Relaxed structures from a DFT study of a vacancy of O at the 180° domain wall on (010) in polar orthorhombic (Pca21) ZrO2

They can include metastable forms and reference structures, such as a clean host or a free molecule. Learned potentials proposed many of the starting structures, and made any amorphous part.

The defect with the wall at one place (O111Zr56, charge +2), relaxed in r2SCAN+rVV10:
167
Lattice="5.0826 5.2714 0 -5.0826 5.2714 0 0.0007 0.0002 35.3542" pbc="T T T"
O -1.259 1.384 0.219
O -3.801 6.536 0.22
O 1.281 6.536 0.22
O -1.259 6.655 0.218
Zr 0.039 2.819 1.134
Zr -2.502 5.105 1.136
Zr 2.58 5.105 1.135
Zr 0.039 8.09 1.133
O -3.161 3.324 2.128
O 1.923 3.323 2.126
O -0.617 4.604 2.127
O -0.617 9.876 2.126
O -0.595 1.981 2.903
O -3.136 5.949 2.903
O 1.947 5.95 2.903
O -0.597 7.252 2.901
Zr 0.059 0.184 3.827
Zr 0.059 5.459 3.828
Zr -2.48 7.748 3.827
Zr 2.601 7.749 3.83
O -1.229 3.892 4.844
O -3.768 4.048 4.845
O 1.312 4.048 4.838
O -1.227 9.161 4.838
O -1.201 1.245 5.246
O 1.339 1.422 5.242
O -1.203 6.513 5.247
O 1.337 6.7 5.242
Zr 0.05 2.812 6.16
Zr -2.503 5.129 6.167
Zr 2.586 5.127 6.168
Zr 0.039 8.086 6.17
O -3.237 3.385 7.241
O 1.869 3.367 7.214
O -0.697 4.56 7.231
O 4.405 4.582 7.221
O -0.619 1.968 7.931
O -3.174 5.988 7.933
O 1.897 5.997 7.908
O -0.643 7.24 7.926
Zr 0.06 5.453 8.842
Zr 2.642 7.77 8.844
Zr 0.085 0.166 8.862
Zr -2.485 7.767 8.866
O 1.302 4.083 9.889
O -1.218 9.133 9.933
O -1.246 3.876 9.981
O -3.747 4.108 9.993
O 1.374 1.461 10.327
O 3.911 6.45 10.259
O -1.174 6.471 10.281
O 1.381 6.75 10.263
Zr 0.027 2.787 11.237
Zr 2.55 5.151 11.21
Zr 0.078 8.061 11.175
Zr -2.471 5.178 11.305
O 1.673 3.485 12.302
O 4.09 4.29 12.47
O -0.885 4.406 12.476
O 1.604 8.851 12.5
O -0.589 7.04 12.834
O -0.744 1.76 12.855
O 1.859 6.063 12.918
O -3.208 6.198 13.092
Zr -2.158 7.993 13.692
Zr -4.909 5.286 13.834
Zr -2.352 2.554 13.887
Zr 0.157 5.359 13.971
O 1.522 4.005 14.975
O -0.986 9.071 15.02
O -1.034 3.725 15.073
O -3.571 4.275 15.106
O -1.229 6.456 15.251
O 1.547 6.755 15.315
O -0.697 1.122 15.366
Zr 2.812 5.125 16.374
Zr 0.237 8.06 16.41
Zr 0.236 2.772 16.488
Zr -2.212 5.04 16.466
O 2.042 3.365 17.317
O -3.102 3.351 17.432
O -0.492 4.453 17.42
O -0.589 9.742 17.425
O -3.312 6.127 17.767
O -0.666 1.867 18.03
O 1.947 5.978 18.005
O -0.635 7.061 17.955
Zr -4.933 5.418 19.08
Zr 0.201 5.419 19.137
Zr 2.698 7.72 19.124
Zr -2.35 7.752 19.06
O -1.071 3.828 20.032
O 1.481 4.035 20.021
O -3.616 4.067 20.026
O -1.074 9.093 20.034
O -3.632 6.672 20.335
O -1.102 1.198 20.434
O -1.11 6.488 20.398
O 1.427 6.657 20.434
Zr 0.182 2.774 21.444
Zr -2.363 5.091 21.445
Zr 2.718 5.078 21.464
Zr 0.167 8.069 21.462
O -3.047 3.296 22.365
O 2.038 3.284 22.365
O -0.495 4.58 22.36
O -0.51 9.849 22.381
O -0.552 1.941 23.13
O -3.108 5.948 23.112
O 1.993 5.937 23.137
O -0.558 7.202 23.127
Zr 0.1 0.167 24.15
Zr 0.103 5.431 24.143
Zr -2.441 7.717 24.148
Zr 2.643 7.721 24.143
O 1.333 3.878 25.045
O -1.209 4.005 25.042
O 1.333 9.153 25.043
O -1.21 9.276 25.045
O -1.183 1.255 25.493
O -1.183 6.523 25.489
O -3.723 6.631 25.489
O 1.357 6.634 25.489
Zr 0.058 2.806 26.456
Zr -2.482 5.082 26.458
Zr 2.599 5.084 26.457
Zr 0.058 8.077 26.454
O -1.843 3.293 27.393
O -4.386 4.598 27.393
O 0.695 4.599 27.392
O -1.845 8.565 27.393
O 0.692 1.953 28.173
O -1.85 5.942 28.174
O 3.232 5.941 28.175
O 0.692 7.226 28.174
Zr 0.03 0.165 29.15
Zr 0.03 5.437 29.151
Zr -2.512 7.733 29.152
Zr 2.57 7.733 29.152
O 1.292 3.877 30.098
O -1.25 4.025 30.098
O 3.833 4.025 30.098
O 1.292 9.148 30.098
O -1.245 1.387 30.519
O -3.787 6.515 30.519
O 1.296 6.515 30.52
O -1.245 6.659 30.519
Zr 0.019 2.808 31.479
Zr -2.522 5.098 31.48
Zr 2.561 5.098 31.481
Zr 0.019 8.079 31.479
O -1.874 3.306 32.442
O -4.417 4.603 32.441
O 0.665 4.603 32.441
O -1.875 8.578 32.442
O 0.665 1.97 33.224
O -1.877 5.943 33.225
O 3.206 5.943 33.225
O 0.666 7.241 33.224
Zr 0.016 0.181 34.173
Zr 0.016 5.452 34.173
Zr -2.526 7.735 34.175
Zr 2.557 7.735 34.174
O -1.233 3.905 35.128
O -3.774 4.014 35.126
O 1.308 4.014 35.126
O -1.233 9.177 35.127
